Relaxed structures from a DFT study of these cases:
- a 2-atom Al cluster on Rh(111)
- a single Al adatom on Rh(111)
- a 3-atom Al cluster on Rh(111)
- a 4-atom Al cluster on Rh(111)
- a 5-atom Al cluster on Rh(111)
- a 6-atom Al cluster on Rh(111)

They can include metastable forms and reference structures, such as a clean host or a free molecule. Learned potentials proposed many of the starting structures, and made any amorphous part.

A slab (Al5Rh64), relaxed in RPBE with the first 32 atoms held:
69
Lattice="10.9002 0 0 5.4501 9.4399 0 0 0 25.5347" pbc="T T F"
Rh 1.362 0.787 2.035
Rh 4.088 0.787 2.035
Rh 6.812 0.787 2.035
Rh 9.538 0.787 2.035
Rh 2.725 3.147 2.035
Rh 5.45 3.147 2.035
Rh 8.175 3.147 2.035
Rh 10.9 3.147 2.035
Rh 4.088 5.506 2.035
Rh 6.812 5.506 2.035
Rh 9.538 5.506 2.035
Rh 12.262 5.506 2.035
Rh 5.45 7.866 2.035
Rh 8.175 7.866 2.035
Rh 10.9 7.866 2.035
Rh 13.625 7.866 2.035
Rh 2.725 1.573 4.259
Rh 5.45 1.573 4.259
Rh 8.175 1.573 4.259
Rh 10.9 1.573 4.259
Rh 4.088 3.933 4.259
Rh 6.812 3.933 4.259
Rh 9.538 3.933 4.259
Rh 12.262 3.933 4.259
Rh 5.45 6.293 4.259
Rh 8.175 6.293 4.259
Rh 10.9 6.293 4.259
Rh 13.625 6.293 4.259
Rh 6.812 8.653 4.259
Rh 9.538 8.653 4.259
Rh 12.262 8.653 4.259
Rh 14.988 8.653 4.259
Rh 2.726 0.005 6.45
Rh 10.888 0.007 6.441
Rh 4.089 2.356 6.438
Rh 6.819 2.354 6.449
Rh 12.256 2.365 6.443
Rh 5.458 4.719 6.437
Rh 8.187 4.702 6.447
Rh 13.618 4.716 6.438
Rh 4.09 7.084 6.432
Rh 9.554 7.078 6.447
Rh 12.254 7.083 6.436
Rh 5.467 0.001 6.461
Rh 8.174 0.005 6.452
Rh 9.531 2.364 6.452
Rh 10.896 4.718 6.453
Rh 6.811 7.074 6.451
Rh 1.379 0.775 8.632
Rh 4.071 0.786 8.638
Rh 2.731 3.143 8.626
Rh 4.093 5.508 8.622
Rh 6.799 5.523 8.642
Rh 5.46 7.859 8.633
Rh 8.17 7.875 8.63
Rh 9.576 0.754 8.723
Rh 10.931 3.116 8.72
Rh 5.389 3.181 8.665
Rh 8.158 3.188 8.711
Rh 12.325 5.533 8.672
Rh 9.473 5.559 8.683
Rh 13.634 7.811 8.662
Rh 10.892 7.868 8.65
Rh 6.775 0.769 8.751
Al 10.942 4.829 10.516
Al 6.622 2.503 10.613
Al 13.639 9.205 10.618
Al 9.607 2.356 10.655
Al 7.987 1.476 12.612

A slab (Al6Rh64), relaxed in PBEsol with the first 32 atoms held:
70
Lattice="10.692 0 0 5.346 9.2596 0 0 0 25.047" pbc="T T F"
Rh 1.336 0.772 1.996
Rh 4.01 0.772 1.996
Rh 6.682 0.772 1.996
Rh 9.356 0.772 1.996
Rh 2.673 3.087 1.996
Rh 5.346 3.087 1.996
Rh 8.019 3.087 1.996
Rh 10.692 3.087 1.996
Rh 4.01 5.401 1.996
Rh 6.682 5.401 1.996
Rh 9.356 5.401 1.996
Rh 12.028 5.401 1.996
Rh 5.346 7.716 1.996
Rh 8.019 7.716 1.996
Rh 10.692 7.716 1.996
Rh 13.365 7.716 1.996
Rh 2.673 1.543 4.178
Rh 5.346 1.543 4.178
Rh 8.019 1.543 4.178
Rh 10.692 1.543 4.178
Rh 4.01 3.858 4.178
Rh 6.682 3.858 4.178
Rh 9.356 3.858 4.178
Rh 12.028 3.858 4.178
Rh 5.346 6.173 4.178
Rh 8.019 6.173 4.178
Rh 10.692 6.173 4.178
Rh 13.365 6.173 4.178
Rh 6.682 8.488 4.178
Rh 9.356 8.488 4.178
Rh 12.028 8.488 4.178
Rh 14.702 8.488 4.178
Rh 2.674 0 6.326
Rh 8.019 0.001 6.339
Rh 1.341 2.321 6.321
Rh 4.005 2.321 6.32
Rh 6.685 2.316 6.331
Rh 9.353 2.316 6.33
Rh 2.673 4.629 6.332
Rh 5.348 4.629 6.339
Rh 8.019 4.627 6.33
Rh 10.691 4.629 6.34
Rh 4.01 6.945 6.332
Rh 6.675 6.945 6.321
Rh 9.363 6.945 6.321
Rh 12.028 6.945 6.332
Rh 5.343 9.253 6.321
Rh 10.696 9.253 6.321
Rh 6.636 0.746 8.541
Rh 9.402 0.746 8.541
Rh 1.355 0.761 8.471
Rh 3.991 0.761 8.471
Rh 2.673 3.075 8.476
Rh 5.301 3.059 8.541
Rh 8.019 3.086 8.52
Rh 10.737 3.059 8.541
Rh 3.974 5.422 8.534
Rh 12.064 5.422 8.535
Rh 6.684 5.454 8.541
Rh 9.355 5.454 8.541
Rh 5.356 7.722 8.476
Rh 8.019 7.738 8.471
Rh 10.682 7.722 8.476
Rh 13.365 7.675 8.534
Al 5.263 4.678 10.414
Al 10.776 4.678 10.414
Al 13.365 9.163 10.414
Al 6.589 2.261 10.473
Al 9.449 2.261 10.473
Al 8.019 4.737 10.473

A slab (Al6Rh64), relaxed in PBEsol with the first 32 atoms held:
70
Lattice="10.692 0 0 5.346 9.2596 0 0 0 25.047" pbc="T T F"
Rh 1.336 0.772 1.996
Rh 4.01 0.772 1.996
Rh 6.682 0.772 1.996
Rh 9.356 0.772 1.996
Rh 2.673 3.087 1.996
Rh 5.346 3.087 1.996
Rh 8.019 3.087 1.996
Rh 10.692 3.087 1.996
Rh 4.01 5.401 1.996
Rh 6.682 5.401 1.996
Rh 9.356 5.401 1.996
Rh 12.028 5.401 1.996
Rh 5.346 7.716 1.996
Rh 8.019 7.716 1.996
Rh 10.692 7.716 1.996
Rh 13.365 7.716 1.996
Rh 2.673 1.543 4.178
Rh 5.346 1.543 4.178
Rh 8.019 1.543 4.178
Rh 10.692 1.543 4.178
Rh 4.01 3.858 4.178
Rh 6.682 3.858 4.178
Rh 9.356 3.858 4.178
Rh 12.028 3.858 4.178
Rh 5.346 6.173 4.178
Rh 8.019 6.173 4.178
Rh 10.692 6.173 4.178
Rh 13.365 6.173 4.178
Rh 6.682 8.488 4.178
Rh 9.356 8.488 4.178
Rh 12.028 8.488 4.178
Rh 14.702 8.488 4.178
Rh -0.001 0 6.332
Rh 5.337 0.003 6.319
Rh 8.024 0.004 6.315
Rh 6.681 2.321 6.336
Rh 9.348 2.33 6.327
Rh 12.033 2.326 6.335
Rh 2.671 4.62 6.319
Rh 5.35 4.625 6.336
Rh 8.014 4.627 6.33
Rh 10.688 4.634 6.337
Rh 4.016 6.946 6.315
Rh 6.692 6.931 6.327
Rh 9.357 6.939 6.337
Rh 12.015 6.937 6.319
Rh 8.031 9.258 6.335
Rh 4.018 2.32 6.354
Rh 6.69 0.715 8.481
Rh 1.335 0.771 8.474
Rh 4.001 0.77 8.497
Rh 9.364 0.756 8.48
Rh 10.7 3.018 8.525
Rh 2.668 3.079 8.497
Rh 8.041 3.053 8.54
Rh 3.965 5.436 8.481
Rh 6.665 5.438 8.54
Rh 9.353 5.4 8.549
Rh 12.08 5.434 8.505
Rh 5.336 7.732 8.48
Rh 10.746 7.745 8.505
Rh 13.381 7.725 8.463
Rh 7.964 7.757 8.525
Rh 5.318 3.07 8.598
Al 6.71 2.034 10.437
Al 10.882 4.562 10.38
Al 5.116 4.793 10.437
Al 9.391 7.143 10.38
Al 8.018 4.63 10.485
Al 6.409 3.7 12.398

A slab (Al6Rh64, net moment 2.6 μB), relaxed in r2SCAN+rVV10 with the first 32 atoms held:
70
Lattice="10.7147 0 0 5.3573 9.2792 0 0 0 25.1" pbc="T T F"
Rh 1.339 0.774 2
Rh 4.019 0.774 2
Rh 6.696 0.774 2
Rh 9.376 0.774 2
Rh 2.679 3.093 2
Rh 5.357 3.093 2
Rh 8.036 3.093 2
Rh 10.715 3.093 2
Rh 4.019 5.412 2
Rh 6.696 5.412 2
Rh 9.376 5.412 2
Rh 12.054 5.412 2
Rh 5.357 7.732 2
Rh 8.036 7.732 2
Rh 10.715 7.732 2
Rh 13.393 7.732 2
Rh 2.679 1.546 4.187
Rh 5.357 1.546 4.187
Rh 8.036 1.546 4.187
Rh 10.715 1.546 4.187
Rh 4.019 3.866 4.187
Rh 6.696 3.866 4.187
Rh 9.376 3.866 4.187
Rh 12.054 3.866 4.187
Rh 5.357 6.186 4.187
Rh 8.036 6.186 4.187
Rh 10.715 6.186 4.187
Rh 13.393 6.186 4.187
Rh 6.696 8.506 4.187
Rh 9.376 8.506 4.187
Rh 12.054 8.506 4.187
Rh 14.733 8.506 4.187
Rh 1.345 2.326 6.334
Rh 4.012 2.326 6.334
Rh 6.698 2.32 6.342
Rh 9.374 2.32 6.342
Rh 2.679 4.639 6.345
Rh 8.036 4.638 6.342
Rh 4.018 6.959 6.345
Rh 6.688 6.961 6.334
Rh 9.384 6.961 6.334
Rh 12.054 6.959 6.345
Rh 5.355 9.27 6.334
Rh 10.717 9.27 6.334
Rh 2.678 0 6.35
Rh 8.036 0.001 6.356
Rh 5.358 4.639 6.356
Rh 10.714 4.639 6.356
Rh 1.357 0.763 8.497
Rh 4 0.763 8.497
Rh 2.679 3.084 8.494
Rh 8.036 3.093 8.533
Rh 5.365 7.737 8.494
Rh 10.707 7.737 8.494
Rh 8.036 7.753 8.497
Rh 6.65 0.748 8.569
Rh 9.422 0.748 8.569
Rh 5.312 3.065 8.569
Rh 10.76 3.065 8.569
Rh 3.98 5.434 8.572
Rh 12.091 5.434 8.572
Rh 6.698 5.466 8.569
Rh 9.374 5.466 8.569
Rh 13.393 7.689 8.573
Al 5.291 4.677 10.429
Al 10.781 4.678 10.429
Al 13.393 9.203 10.429
Al 6.619 2.275 10.485
Al 9.453 2.275 10.486
Al 8.036 4.729 10.485

A slab (Al6Rh64), relaxed in RPBE with the first 32 atoms held:
70
Lattice="10.9002 0 0 5.4501 9.4399 0 0 0 25.5347" pbc="T T F"
Rh 1.362 0.787 2.035
Rh 4.088 0.787 2.035
Rh 6.812 0.787 2.035
Rh 9.538 0.787 2.035
Rh 2.725 3.147 2.035
Rh 5.45 3.147 2.035
Rh 8.175 3.147 2.035
Rh 10.9 3.147 2.035
Rh 4.088 5.506 2.035
Rh 6.812 5.506 2.035
Rh 9.538 5.506 2.035
Rh 12.262 5.506 2.035
Rh 5.45 7.866 2.035
Rh 8.175 7.866 2.035
Rh 10.9 7.866 2.035
Rh 13.625 7.866 2.035
Rh 2.725 1.573 4.259
Rh 5.45 1.573 4.259
Rh 8.175 1.573 4.259
Rh 10.9 1.573 4.259
Rh 4.088 3.933 4.259
Rh 6.812 3.933 4.259
Rh 9.538 3.933 4.259
Rh 12.262 3.933 4.259
Rh 5.45 6.293 4.259
Rh 8.175 6.293 4.259
Rh 10.9 6.293 4.259
Rh 13.625 6.293 4.259
Rh 6.812 8.653 4.259
Rh 9.538 8.653 4.259
Rh 12.262 8.653 4.259
Rh 14.988 8.653 4.259
Rh 2.725 0 6.442
Rh 1.367 2.368 6.436
Rh 4.083 2.368 6.436
Rh 6.815 2.361 6.446
Rh 9.536 2.361 6.447
Rh 8.175 4.717 6.446
Rh 6.803 7.079 6.436
Rh 9.547 7.079 6.436
Rh 5.445 9.432 6.436
Rh 10.905 9.432 6.436
Rh 8.175 0.001 6.461
Rh 2.725 4.721 6.452
Rh 5.451 4.719 6.461
Rh 10.899 4.719 6.461
Rh 4.086 7.079 6.452
Rh 12.264 7.079 6.452
Rh 1.383 0.775 8.626
Rh 4.067 0.775 8.626
Rh 2.725 3.137 8.63
Rh 5.458 7.871 8.63
Rh 8.175 7.89 8.626
Rh 10.892 7.871 8.63
Rh 6.76 0.761 8.715
Rh 9.59 0.761 8.715
Rh 5.401 3.114 8.715
Rh 8.175 3.146 8.677
Rh 10.949 3.114 8.715
Rh 4.052 5.527 8.717
Rh 12.299 5.527 8.718
Rh 6.816 5.565 8.715
Rh 9.534 5.565 8.714
Rh 13.625 7.825 8.718
Al 5.392 4.753 10.601
Al 10.958 4.754 10.601
Al 13.625 9.373 10.601
Al 6.736 2.316 10.655
Al 9.614 2.316 10.656
Al 8.175 4.808 10.655

A slab (Al6Rh64, net moment 3.1 μB), relaxed in r2SCAN+rVV10 with the first 32 atoms held:
70
Lattice="10.7147 0 0 5.3573 9.2792 0 0 0 25.1" pbc="T T F"
Rh 1.339 0.774 2
Rh 4.019 0.774 2
Rh 6.696 0.774 2
Rh 9.376 0.774 2
Rh 2.679 3.093 2
Rh 5.357 3.093 2
Rh 8.036 3.093 2
Rh 10.715 3.093 2
Rh 4.019 5.412 2
Rh 6.696 5.412 2
Rh 9.376 5.412 2
Rh 12.054 5.412 2
Rh 5.357 7.732 2
Rh 8.036 7.732 2
Rh 10.715 7.732 2
Rh 13.393 7.732 2
Rh 2.679 1.546 4.187
Rh 5.357 1.546 4.187
Rh 8.036 1.546 4.187
Rh 10.715 1.546 4.187
Rh 4.019 3.866 4.187
Rh 6.696 3.866 4.187
Rh 9.376 3.866 4.187
Rh 12.054 3.866 4.187
Rh 5.357 6.186 4.187
Rh 8.036 6.186 4.187
Rh 10.715 6.186 4.187
Rh 13.393 6.186 4.187
Rh 6.696 8.506 4.187
Rh 9.376 8.506 4.187
Rh 12.054 8.506 4.187
Rh 14.733 8.506 4.187
Rh 5.348 0.004 6.331
Rh 8.041 0.005 6.332
Rh 6.694 2.325 6.349
Rh 9.37 2.337 6.342
Rh 2.678 4.629 6.331
Rh 5.36 4.634 6.349
Rh 8.029 4.636 6.34
Rh 6.709 6.946 6.342
Rh 4.025 6.962 6.332
Rh 12.039 6.95 6.332
Rh 0 0 6.353
Rh 4.024 2.323 6.376
Rh 12.059 2.331 6.356
Rh 10.71 4.643 6.351
Rh 9.376 6.954 6.351
Rh 8.049 9.278 6.356
Rh 6.703 0.717 8.512
Rh 1.339 0.773 8.502
Rh 4.013 0.772 8.522
Rh 9.384 0.759 8.506
Rh 2.675 3.089 8.522
Rh 3.973 5.446 8.512
Rh 12.108 5.446 8.531
Rh 5.35 7.747 8.506
Rh 13.406 7.74 8.489
Rh 10.771 7.762 8.531
Rh 10.721 3.025 8.56
Rh 5.332 3.078 8.622
Rh 8.057 3.059 8.559
Rh 6.678 5.448 8.559
Rh 9.371 5.41 8.566
Rh 7.981 7.772 8.56
Al 10.894 4.585 10.392
Al 9.418 7.142 10.393
Al 6.731 2.055 10.453
Al 8.027 4.634 10.496
Al 5.145 4.802 10.453
Al 6.416 3.704 12.414

A slab (Al6Rh64), relaxed in RPBE with the first 32 atoms held:
70
Lattice="10.9002 0 0 5.4501 9.4399 0 0 0 25.5347" pbc="T T F"
Rh 1.362 0.787 2.035
Rh 4.088 0.787 2.035
Rh 6.812 0.787 2.035
Rh 9.538 0.787 2.035
Rh 2.725 3.147 2.035
Rh 5.45 3.147 2.035
Rh 8.175 3.147 2.035
Rh 10.9 3.147 2.035
Rh 4.088 5.506 2.035
Rh 6.812 5.506 2.035
Rh 9.538 5.506 2.035
Rh 12.262 5.506 2.035
Rh 5.45 7.866 2.035
Rh 8.175 7.866 2.035
Rh 10.9 7.866 2.035
Rh 13.625 7.866 2.035
Rh 2.725 1.573 4.259
Rh 5.45 1.573 4.259
Rh 8.175 1.573 4.259
Rh 10.9 1.573 4.259
Rh 4.088 3.933 4.259
Rh 6.812 3.933 4.259
Rh 9.538 3.933 4.259
Rh 12.262 3.933 4.259
Rh 5.45 6.293 4.259
Rh 8.175 6.293 4.259
Rh 10.9 6.293 4.259
Rh 13.625 6.293 4.259
Rh 6.812 8.653 4.259
Rh 9.538 8.653 4.259
Rh 12.262 8.653 4.259
Rh 14.988 8.653 4.259
Rh 5.441 0.003 6.436
Rh 8.178 0.005 6.433
Rh 9.531 2.377 6.444
Rh 2.724 4.71 6.436
Rh 8.168 4.715 6.445
Rh 4.093 7.08 6.433
Rh 6.824 7.065 6.444
Rh 12.247 7.07 6.437
Rh 4.096 2.365 6.472
Rh 6.81 2.366 6.454
Rh 12.267 2.372 6.453
Rh 5.455 4.715 6.454
Rh 10.895 4.724 6.455
Rh 9.539 7.073 6.455
Rh 5.449 9.439 6.45
Rh 8.188 9.437 6.453
Rh 1.36 0.785 8.63
Rh 9.547 0.771 8.638
Rh 5.441 7.882 8.638
Rh 13.638 7.874 8.623
Rh 6.821 0.729 8.656
Rh 4.079 0.785 8.654
Rh 2.719 3.14 8.653
Rh 8.201 3.111 8.709
Rh 10.91 3.075 8.699
Rh 4.042 5.542 8.655
Rh 6.795 5.546 8.709
Rh 9.529 5.501 8.712
Rh 12.318 5.54 8.674
Rh 8.118 7.91 8.699
Rh 10.956 7.897 8.673
Rh 5.419 3.128 8.765
Al 6.842 2.105 10.619
Al 11.071 4.665 10.561
Al 5.243 4.874 10.618
Al 9.575 7.255 10.562
Al 8.167 4.715 10.673
Al 6.534 3.775 12.624
